Relaxed surfaces of ZrRhBi (F-43m)

Miller indices refer to the conventional cell with roughly a = 6.4 Å. A slab's termination, or an adsorbate's site, needn't be the most stable one. Unless it was free, the lattice is the bulk crystal's, which may come from another functional.

A (100) slab (10 Bi, 10 Rh and 10 Zr atoms), relaxed in r2SCAN:
30
Lattice="6.406 0 0 0 6.406 0 0 0 31.0149" pbc="T T F"
Rh 1.601 4.804 7.884
Bi 3.393 0.19 8.907
Bi 6.216 3.013 8.907
Zr 3.075 3.331 9.24
Zr 0.128 6.277 9.24
Rh 1.601 1.601 10.731
Rh 4.804 4.804 10.731
Bi 6.403 0.004 12.339
Zr 0.003 3.206 12.258
Bi 3.206 3.199 12.339
Zr 3.2 6.403 12.258
Rh 4.804 1.601 13.899
Rh 1.601 4.804 13.904
Zr 0.002 0 15.507
Bi 3.205 0 15.507
Zr 3.201 3.203 15.507
Bi 6.404 3.203 15.507
Rh 1.601 1.601 17.111
Rh 4.804 4.804 17.116
Bi 3.206 3.207 18.676
Bi 6.403 6.402 18.676
Zr 3.2 0.003 18.757
Zr 0.003 3.2 18.757
Rh 4.804 1.601 20.284
Rh 1.601 4.804 20.284
Zr 0.128 0.128 21.775
Zr 3.075 3.074 21.775
Bi 6.216 3.393 22.108
Bi 3.393 6.216 22.108
Rh 1.601 1.601 23.131

A (100) slab (5 Bi, 5 Rh and 5 Zr atoms), relaxed in r2SCAN with the first 6 atoms held:
15
Lattice="4.5297 0 0 0 4.5297 0 0 0 29.4134" pbc="T T F"
Rh 2.265 0 12.304
Zr 0 0 13.906
Bi 2.265 2.265 13.906
Rh 0 2.265 15.507
Bi 0 0 17.109
Zr 2.265 2.265 17.109
Bi 2.265 2.265 7.296
Zr 0 0 7.672
Rh 0 2.265 9.131
Bi 0 0 10.748
Zr 2.265 2.265 10.672
Rh 2.265 0 18.688
Zr 0 0 20.286
Bi 2.265 2.265 20.343
Rh 0 2.265 21.682

A (110) slab (7 Bi, 7 Rh and 7 Zr atoms), relaxed in r2SCAN:
21
Lattice="4.5297 0 0 0 6.406 0 0 0 28.5891" pbc="T T F"
Bi 0 3.364 7.235
Zr 0 0.094 7.687
Rh 2.265 1.586 7.692
Zr 2.265 3.144 9.688
Rh 0 4.821 9.745
Bi 2.265 6.336 9.833
Rh 2.265 1.568 12.045
Bi 0 3.181 12.005
Zr 0 6.387 12.05
Zr 2.265 3.168 14.295
Rh 0 4.773 14.295
Bi 2.265 6.368 14.295
Rh 2.265 1.568 16.544
Zr 0 6.387 16.54
Bi 0 3.181 16.584
Rh 0 4.821 18.844
Bi 2.265 6.336 18.756
Zr 2.265 3.144 18.901
Zr 0 0.094 20.902
Rh 2.265 1.586 20.897
Bi 0 3.364 21.354

A (111) slab (4 Bi, 4 Rh and 4 Zr atoms), relaxed in r2SCAN with the first 6 atoms held:
12
Lattice="4.5297 0 0 -2.2649 3.9228 0 0 0 27.9447" pbc="T T F"
Bi 2.265 1.308 11.198
Rh 0 0 12.123
Zr 0 2.615 13.048
Bi 0 0 14.897
Rh 0 2.615 15.822
Zr 2.265 1.308 16.746
Bi 0 2.615 7.602
Rh 2.265 1.308 8.461
Zr 0 0 9.325
Bi 0 2.615 18.604
Rh 2.265 1.308 19.556
Zr 0 0 20.32

A (331) slab (10 Bi, 10 Rh and 10 Zr atoms), relaxed in r2SCAN with the first 12 atoms held:
30
Lattice="4.5297 0 0 2.2649 9.8723 0 0 0 28.9615" pbc="T T F"
Bi 4.53 4.157 11.909
Rh 2.265 2.598 12.276
Zr 4.53 1.039 12.644
Bi 2.265 7.794 13.379
Rh 4.53 6.235 13.746
Zr 2.265 4.676 14.113
Bi 2.265 1.559 14.848
Rh 0 0 15.216
Zr 4.53 8.313 15.583
Bi 4.53 5.196 16.318
Rh 2.265 3.637 16.685
Zr 4.53 2.078 17.053
Bi 4.53 3.014 7.507
Rh 2.265 1.529 8.053
Zr 2.265 9.86 8.402
Bi 2.265 6.806 8.738
Rh 4.53 5.148 9.351
Zr 2.265 3.663 9.653
Bi 2.265 0.487 10.528
Rh 2.265 8.831 10.791
Zr 4.53 7.21 11.097
Bi 2.265 8.826 17.802
Rh 4.53 7.3 18.178
Zr 2.265 5.71 18.559
Bi 2.265 2.503 19.2
Rh 4.53 1.025 19.655
Zr 4.53 9.316 19.979
Rh 2.265 4.614 20.883
Bi 4.53 6.405 20.961
Zr 4.53 3.244 21.176
